Relaxed structures: amorphous In55Zn29Hf8Sn8 oxide

A learned potential made each cell by melting and quenching, and DFT then relaxed it at 0 K.

A cell of the glass, with its volume free (Hf3In22O57Sn3Zn12), relaxed in r2SCAN+rVV10:
97
Lattice="10.7861 0 0 0 10.7861 0 0 0 10.7861" pbc="T T T"
O 6.881 3.978 0.028
O 9.997 2.915 0.244
O 5.358 6.41 0.247
In 1.565 9.271 0.322
O 2.007 4.986 0.395
O 5.147 0.305 0.578
Zn 0.327 6.204 0.572
O 7.555 1.335 0.676
O 3.122 7.928 1.2
Zn 6.784 5.432 1.289
O 8.028 9.751 1.335
In 3.7 5.887 1.533
O 0.327 7.942 1.493
In 0.755 3.504 1.564
In 3.585 1.398 1.681
O 2.138 10.698 1.82
Zn 8.74 2.346 1.855
O 5.553 8.884 1.865
O 5.496 2.343 2.04
Hf 6.458 0.074 2.232
O 7.984 6.805 2.173
In 9.356 8.634 2.348
O 10.701 5.199 2.36
O 2.347 2.777 2.633
O 7.978 4.01 2.791
O 5.406 5.101 2.785
O 10.446 2.091 2.878
In 3.667 9.09 2.962
Zn 1.2 7.134 3.217
O 2.58 5.788 3.323
O 4.58 0.187 3.398
In 0.794 0.296 3.361
In 6.448 7.635 3.409
Sn 9.076 5.574 3.454
O 7.385 1.478 3.588
Hf 6.168 3.369 3.634
O 1.777 8.924 3.85
O 7.206 9.605 3.81
O 9.816 10.096 3.848
O 10.141 7.266 3.947
In 2.821 3.993 4.259
O 4.709 7.866 4.408
Zn 10.195 2.834 4.647
O 4.469 2.866 4.787
O 7.751 6.562 4.847
Hf 8.197 0.176 4.996
O 2.06 0.624 5.013
Zn 4.14 0.807 5.237
O 9.485 4.556 5.197
O 1.233 3.531 5.587
O 6.585 4.013 5.63
In 9.308 7.991 5.686
O 9.828 1.309 5.76
In 1.817 9.39 5.869
O 6.965 1.239 6.356
O 8.06 9.472 6.406
Sn 7.773 5.325 6.532
O 2.774 7.651 6.451
In 4.815 8.031 6.479
O 0.108 8.654 6.732
O 4.604 10.106 6.704
In 1.555 1.766 6.752
In 0.099 4.72 6.973
In 5.393 3.015 7.126
O 3.684 1.719 7.177
O 9.424 6.37 7.179
O 6.501 6.975 7.231
Zn 8.611 1.891 7.271
O 1.578 10.649 7.622
Zn 6.104 0.165 7.77
O 9.318 3.611 7.757
Zn 7.401 8.509 8.023
O 4.243 4.469 8.185
Zn 3.449 0.082 8.31
O 7.075 4.656 8.291
O 1.473 5.377 8.309
In 2.358 7.235 8.403
In 10.618 9.817 8.447
O 1.147 2.587 8.643
O 9.238 0.754 8.687
O 6.163 1.888 8.786
O 4.369 7.56 8.763
In 5.557 5.837 9.035
Zn 9.885 7.034 9.022
O 8.937 8.698 9.146
O 6.421 9.685 9.259
In 2.623 3.864 9.37
O 0.824 7.993 9.485
In 8.663 4.038 9.714
Zn 10.755 1.588 9.796
O 3.171 9.811 9.83
In 8.28 10.463 10.232
O 9.542 5.765 10.35
O 10.771 10.565 10.516
In 4.861 8.837 10.604
Sn 5.821 2.24 10.715
O 3.81 2.685 10.681

A cell of the glass, with its volume free (Hf3In22O58Sn4Zn11), relaxed in r2SCAN+rVV10:
98
Lattice="10.9886 0 0 0 10.9886 0 0 0 10.9886" pbc="T T T"
In 9.227 3.512 0.232
O 8.406 7.136 0.276
O 6.159 0.411 0.424
In 2.702 0.802 0.54
Zn 6.881 5.947 0.57
O 8.64 1.582 0.739
O 9.212 9.899 0.744
O 0.72 0.537 0.89
In 4.886 9.596 0.93
In 1.282 6.062 1.11
In 5.944 2.435 1.182
O 3.851 2.598 1.211
O 7.298 4.089 1.192
O 10.524 4.797 1.255
In 9.889 8.083 1.527
O 6.932 9.197 1.517
Hf 7.894 0.091 2.104
O 3.768 10.93 2.115
Zn 2.715 3.709 2.227
O 2.966 5.571 2.173
O 6.232 6.36 2.42
Zn 0.318 1.029 2.68
O 0.46 7.363 2.713
O 1.16 2.853 2.844
O 6.817 1.683 2.864
O 4.774 8.51 2.933
Zn 7.163 4.734 2.992
Zn 4.242 6.638 3.033
O 9.525 0.314 3.165
Zn 10.644 4.305 3.16
Sn 6.858 8.144 3.314
O 8.881 8.206 3.331
O 8.841 4.676 3.885
O 6.739 10.146 3.871
In 4.557 10.488 3.941
O 0.885 0.827 4.58
Zn 6.818 2.354 4.64
In 10.624 7.926 4.587
O 6.363 4.239 4.906
O 0.537 4.39 4.868
In 1.701 2.725 5.016
O 4.166 6.5 5.019
Zn 9.888 0.464 5.058
O 6.949 7.1 5.06
O 3.154 9.593 5.201
O 5.335 1.007 5.266
O 3.664 3.388 5.288
Hf 8.12 5.385 5.588
Zn 6.97 0.009 5.698
O 8.31 1.519 5.653
O 1.33 7.206 5.768
O 10.637 9.647 5.828
O 9.518 6.787 5.942
Sn 4.736 4.912 6.065
Hf 3.137 7.843 6.204
In 1.509 10.568 6.212
In 0.133 5.48 6.52
O 7.867 9.683 6.593
O 2.326 1.413 6.807
In 4.34 1.87 6.89
O 9.263 4.333 6.867
In 7 7.902 7.006
O 10.644 0.94 7.222
O 6.606 5.656 7.235
O 4.964 8.301 7.39
In 9.177 2.381 7.459
O 3.455 6.088 7.556
O 4.851 3.737 7.717
O 1.377 4.007 7.652
In 9.563 9.855 7.731
O 2.405 9.174 7.768
O 5.153 0.386 8.088
O 7.297 2.516 8.181
O 0.314 6.417 8.435
In 1.107 2.076 8.485
O 8.485 8.008 8.611
Zn 4.063 9.972 8.659
Sn 6.569 4.274 8.837
Sn 2.03 5.465 8.883
In 4.675 7.177 9.16
O 0.014 10.047 9.227
O 8.295 10.807 9.279
In 6.564 1.002 9.436
O 10.261 2.386 9.546
In 9.576 6.498 9.6
O 2.749 1.747 9.653
O 8.423 4.74 9.665
In 1.508 8.762 9.734
O 5.705 5.671 10.032
O 2.759 7.073 9.993
O 5.633 2.928 10.129
O 5.631 8.801 10.076
Zn 3.711 3.327 10.312
In 7.704 9.025 10.422
O 3.166 9.913 10.509
In 10.065 0.451 10.56
O 2.142 4.484 10.58
O 0.193 7.457 10.897

A cell of the glass, with its volume free (Hf4In22O59Sn3Zn12), relaxed in r2SCAN+rVV10:
100
Lattice="10.8074 0 0 0 10.8074 0 0 0 10.8074" pbc="T T T"
O 7.995 7 0.095
O 3.72 2.513 0.248
O 5.916 9.09 0.253
O 1.574 0.851 0.431
O 10.065 2.998 0.367
O 10.688 9.098 0.4
In 1.433 3.08 0.659
O 2.416 4.989 0.747
O 6.156 1.501 0.79
O 8.42 0.065 1.097
Zn 4.285 5.265 1.125
In 1.175 6.602 1.27
Hf 4.134 8.869 1.438
In 8.742 4.369 1.469
Zn 9.72 1.524 1.69
O 4.925 6.982 1.65
In 6.925 7.505 1.758
Zn 9.644 9.443 1.91
O 3.907 0.042 1.961
Sn 4.671 2.133 2.041
O 10.387 5.54 2.06
O 2.377 8.069 2.129
O 5.239 4.04 2.302
Zn 7.019 0 2.45
O 0.695 2.239 2.505
In 1.856 0.453 2.596
O 7.643 5.67 2.764
O 8.56 8.233 2.94
O 5.827 9.27 2.921
O 8.88 2.783 3.01
O 10.711 10.569 3.106
O 5.953 1.377 3.495
O 3.252 1.958 3.47
In 9.508 6.409 3.761
In 5.996 5.092 3.998
Zn 2.104 8.239 4.106
O 8.065 10.661 4.102
In 4.63 10.691 4.218
In 10.757 3.067 4.266
O 1.818 4.222 4.332
O 0.609 7.068 4.28
O 2.642 10.081 4.329
In 7.665 2.016 4.587
In 7.27 8.599 4.703
O 5.941 6.958 4.877
Sn 9.88 10.528 4.933
O 10.21 4.834 5.206
Sn 3.033 2.922 5.268
O 4.703 3.977 5.277
O 7.399 3.996 5.261
O 3.003 7.043 5.457
O 9.542 1.584 5.637
Hf 1.496 5.776 5.609
O 8.734 7.169 5.598
O 5.72 9.61 5.726
O 1.321 1.86 5.786
O 0.486 9.529 5.853
O 3.929 1.149 5.971
Zn 4.646 7.787 6.114
O 8.653 9.662 6.467
In 2.178 10.595 6.474
O 6.806 1.435 6.569
In 8.731 5.216 6.673
Zn 10.242 8.049 6.746
In 5.967 3.397 6.803
O 2.457 4.217 6.982
In 5.205 0.167 7.259
O 0.517 6.384 7.276
O 3.656 9.303 7.299
In 8.522 0.648 7.642
Zn 7.605 8.403 7.667
In 0.819 2.448 7.785
O 7.124 4.649 7.88
O 9.898 3.82 7.977
O 5.928 7.555 8.1
O 8.718 6.857 8.264
O 2.076 0.723 8.423
O 4.61 3.067 8.362
O 0.243 8.877 8.5
O 10.199 1.163 8.729
Zn 1.531 7.473 8.672
O 3.196 6.589 8.786
Hf 3.296 4.58 8.925
Zn 0.074 5.155 8.909
In 4.38 8.452 9.097
O 8.103 9.734 9.099
O 5.129 0.086 9.285
O 7.459 1.652 9.251
O 1.526 3.688 9.389
In 6.915 5.987 9.42
Zn 8.992 2.933 9.536
In 0.611 10.522 9.758
In 9.556 7.962 9.882
Zn 3.343 0.702 10.101
In 5.903 3.008 10.081
O 5.037 5.034 10.067
O 0.361 6.545 10.141
Hf 6.926 10.739 10.399
O 7.636 4.165 10.538
O 3.148 9.25 10.504

A cell of the glass, with its volume free (Hf3In24O60Sn3Zn12), relaxed in r2SCAN+rVV10:
102
Lattice="10.9426 0 0 0 10.9426 0 0 0 10.9426" pbc="T T T"
O 4.262 6.7 0.089
In 7.758 7.434 0.081
Zn 6.623 4.127 0.291
In 4.461 1.863 0.433
In 10.407 4.553 0.513
O 9.18 6.152 0.91
O 9.211 8.749 0.933
O 8.188 0.258 0.969
O 6.166 8.463 1.056
O 6.646 5.741 1.232
In 0.788 1.337 1.27
O 4.949 10.905 1.32
O 6.692 2.491 1.426
In 10.778 7.544 1.585
Zn 2.608 4.514 1.725
O 1.905 8.147 1.706
In 3.203 9.836 1.765
O 0.685 5.574 1.9
Sn 5.15 6.909 2
Zn 6.767 10.185 1.969
O 4.018 3.016 2.135
O 9.316 3.724 2.237
In 8.528 1.776 2.511
O 1.357 3.062 2.533
Zn 8.177 5.408 2.476
O 2.027 0.279 2.709
O 10.329 0.808 2.793
O 3.619 5.837 2.836
O 4.212 8.499 3.102
Zn 5.731 2.997 3.219
O 6.523 7.164 3.53
O 10.464 8.353 3.508
In 0.057 4.426 3.56
In 2.809 2.091 3.7
In 2.423 7.43 3.805
O 6.914 10.34 3.848
In 0.225 10.266 3.919
O 9.066 5.659 4.205
O 5.977 4.565 4.274
O 7.673 2.202 4.359
O 4.669 1.883 4.614
Zn 4.207 5.101 4.625
In 5.772 8.779 4.635
O 1.083 6.019 4.675
O 1.725 9.13 4.875
O 10.676 3.298 5.211
In 7.157 5.972 5.211
In 10.266 7.111 5.174
In 6.354 0.834 5.284
O 2.874 3.901 5.372
O 1.989 1.216 5.497
Zn 8.687 3.381 5.542
O 3.65 6.754 5.69
O 4.811 10.19 5.825
O 10.36 10.923 5.928
In 2.793 10.26 6.246
Hf 0.221 1.767 6.349
O 6.465 7.602 6.332
O 9.113 8.263 6.425
In 3.792 2.492 6.679
O 7.975 4.762 6.663
In 2.108 5.607 6.678
O 7.226 10.466 6.997
O 5.882 2.173 7.102
O 0.263 6.595 7.128
Zn 10.732 9.314 7.126
O 9.275 2.331 7.174
Zn 8.701 0.555 7.392
Zn 4.668 7.268 7.395
O 3.504 0.684 7.809
Hf 7.593 8.56 7.83
O 1.548 9.614 7.801
Zn 5.372 10.94 7.835
In 6.704 3.899 8.016
O 2.887 3.98 8.074
O 0.861 1.762 8.227
O 5.423 5.515 8.193
O 5.441 8.812 8.368
O 2.969 6.694 8.553
Sn 10.209 6.675 8.832
O 9.748 8.91 8.785
O 8.196 6.784 8.998
Zn 9.638 2.821 9.058
In 1.991 0.042 9.306
O 8.982 0.804 9.322
O 10.564 4.695 9.277
Sn 3.983 5.169 9.544
In 1.528 3.229 9.551
O 5.551 0.686 9.756
O 7.806 3.406 9.76
O 7.481 9.342 9.82
O 5.062 3.576 10.188
In 5.35 9.561 10.341
In 7.323 1.444 10.427
O 0.384 7.256 10.379
In 2.397 7.595 10.446
O 3.204 9.548 10.501
Hf 9.492 10.088 10.454
O 2.479 1.614 10.705
O 2.379 4.715 10.737
O 10.775 2.623 10.818
O 0.441 10.643 10.815

A cell of the glass, with its volume free (Hf3In22O57Sn3Zn12), relaxed in r2SCAN+rVV10:
97
Lattice="10.7726 0 0 0 10.7726 0 0 0 10.7726" pbc="T T T"
O 4.515 3.548 0.091
O 1.905 8.87 0.142
O 1.773 2.298 0.277
O 9.807 4.501 0.258
O 7.316 8.62 0.441
O 1.83 5.271 0.494
O 10.341 7.204 0.451
In 5.778 7.326 0.466
O 9.936 9.895 0.799
Hf 3.758 5.19 1.045
In 3.479 9.982 1.022
Zn 5.531 2.161 1.131
Zn 0.242 3.234 1.107
O 6.957 0.628 1.359
O 9.747 1.8 1.476
In 1.169 7.496 1.709
In 8.899 8.235 1.701
Zn 7.291 5.077 1.762
O 3.101 6.984 1.992
In 2.691 1.996 2.114
O 5.428 5.994 2.185
O 4.949 8.936 2.258
Zn 0.087 10.687 2.348
O 4.51 0.953 2.449
O 6.696 3.334 2.375
O 2.06 10.724 2.486
O 3.623 3.852 2.625
O 8.471 6.332 2.741
In 8.401 2.153 2.998
O 1.088 3.057 2.969
Sn 6.126 10.384 2.997
O 10.709 8.695 3.139
O 0.81 6.108 3.394
O 7.725 9.016 3.434
Zn 9.895 5.212 3.532
In 4.246 7.278 3.665
Zn 2.086 4.651 3.819
In 5.244 4.092 3.941
O 9.961 0.639 3.971
O 7.159 0.934 4.098
Zn 3.075 10.493 4.224
O 9.392 3.546 4.26
In 7.416 6.99 4.492
In 0.315 2.27 4.793
O 6.834 5.029 4.828
O 3.673 5.487 4.771
In 1.019 7.85 4.771
O 5.036 10.293 4.845
O 2.976 8.577 4.873
In 9.228 9.663 4.896
O 5.619 7.707 5.146
O 5.035 2.462 5.311
O 2.094 0.896 5.409
O 1.748 3.712 5.634
O 9.031 7.521 5.638
Sn 6.252 0.88 5.889
O 0.768 6.369 6.186
O 0.164 9.217 6.227
In 3.274 2.466 6.339
Zn 7.325 3.981 6.275
O 7.904 10.288 6.418
Hf 4.602 8.807 6.544
O 10.631 1.852 6.809
O 7.453 2.196 6.759
In 2.482 5.372 6.783
In 1.225 0.04 7.267
Sn 10.162 7.22 7.337
O 3.65 7.021 7.407
O 5.294 10.671 7.36
In 8.904 0.996 7.646
O 3.962 4.127 7.729
O 2.928 9.55 7.804
O 7.009 4.904 7.903
O 5.954 8.018 7.852
Zn 10.695 3.384 8.01
Zn 7.572 9.019 7.994
O 2.658 1.566 8.118
In 5.291 5.884 8.225
O 9.805 5.357 8.302
Zn 3.957 0.231 8.732
O 1.423 4.377 8.693
O 9.151 8.221 8.66
O 0.928 7.322 8.851
O 10.594 10.75 8.867
O 9.178 2.575 9.147
O 7.799 0.042 9.209
In 2.939 7.953 9.266
In 2.952 3.127 9.509
In 8.218 4.465 9.519
Zn 10.648 8.956 9.892
Hf 0.317 5.666 10.015
O 4.238 6.27 10.071
O 4.654 8.898 10.274
In 6.286 10.298 10.445
O 4.484 0.729 10.505
In 9.358 0.825 10.498
O 7.014 5.623 10.714

A cell of the glass, with its volume free (Hf3In22O59Sn4Zn12), relaxed in r2SCAN+rVV10:
100
Lattice="10.8804 0 0 0 10.8804 0 0 0 10.8804" pbc="T T T"
Zn 8.108 10.256 0.142
O 3.378 0.262 0.202
O 2.945 3.062 0.28
In 10.174 7.436 0.329
Zn 2.102 9.706 0.356
O 3.568 5.682 0.502
O 6.263 4.324 0.689
O 9.018 5.734 0.781
Zn 5.123 10.437 0.764
Zn 10.66 1.563 0.947
O 10.857 3.513 0.963
O 6.469 6.966 0.961
In 7.045 2.341 1.111
O 8.659 0.917 1.188
In 1.897 4.672 1.267
Sn 4.454 7.216 1.403
Zn 3.627 1.764 1.5
O 8.847 8.954 1.514
O 1.284 9.191 1.97
O 5.515 1.212 2.125
O 0.378 6.102 2.102
O 5.181 9.023 2.164
Zn 7.167 8.29 2.268
Sn 9.759 4.667 2.363
O 8.095 3.516 2.484
In 6.85 5.244 2.485
O 0.197 1.011 2.758
In 9.427 10.573 2.843
O 3.109 7.346 3.034
O 3.042 1.11 3.234
O 2.668 3.994 3.155
O 5.159 6.052 3.225
In 1.007 7.592 3.311
O 8.599 5.986 3.511
In 1.594 10.472 3.561
O 10.75 3.802 3.833
O 10.591 9.124 4.053
Hf 5.032 1.157 4.153
In 1.519 2.474 4.154
O 6.811 8.224 4.204
In 4.609 8.41 4.24
In 3.467 5.471 4.384
O 8.56 0.117 4.725
O 6.62 2.044 4.837
O 1.362 6.414 5.033
O 5.197 10.275 4.97
O 2.564 9.26 5.18
O 1.08 0.671 5.34
In 8 6.865 5.312
Zn 7.066 9.776 5.475
O 3.825 1.781 5.656
In 10.637 4.725 5.653
O 4.004 7.137 5.867
In 10.138 9.986 5.873
O 1.321 3.425 6.085
Hf 8.049 1.597 6.221
O 4.065 4.608 6.242
O 6.712 5.557 6.254
O 9.279 3.149 6.405
O 8.471 8.616 6.435
In 2.971 0.056 6.547
Sn 2.011 7.71 6.51
O 9.389 5.96 6.596
Zn 4.937 2.938 6.76
Zn 0.305 2.007 7.126
O 7.142 10.815 7.243
O 9.832 0.596 7.318
O 0.287 8.779 7.264
Sn 5.151 6.156 7.363
O 6.707 2.57 7.457
Zn 7.842 4.356 7.451
In 2.388 4.322 7.668
O 1.15 6.216 7.707
Zn 10.169 7.094 7.925
O 1.563 0.534 8
O 5.827 7.937 8.104
O 2.816 8.53 8.11
O 4.229 0.025 8.232
In 7.636 8.934 8.387
O 3.809 2.907 8.494
In 6.005 0.94 8.725
O 3.614 5.737 8.67
O 0.971 3.126 8.774
O 6.088 5.087 8.846
Hf 0.088 10.258 8.907
Zn 4.497 9.106 8.984
O 8.629 4.229 9.234
O 8.838 7.298 9.383
O 9.097 10.018 9.425
In 2.517 1.579 9.581
In 2.288 7.061 9.61
In 10.513 4.249 9.849
In 4.686 4.049 10.14
O 0.696 8.633 10.118
O 6.366 10.062 10.125
In 7.472 5.739 10.24
O 0.645 0.581 10.441
O 5.778 2.069 10.376
O 0.82 5.845 10.465
O 3.641 8.34 10.737
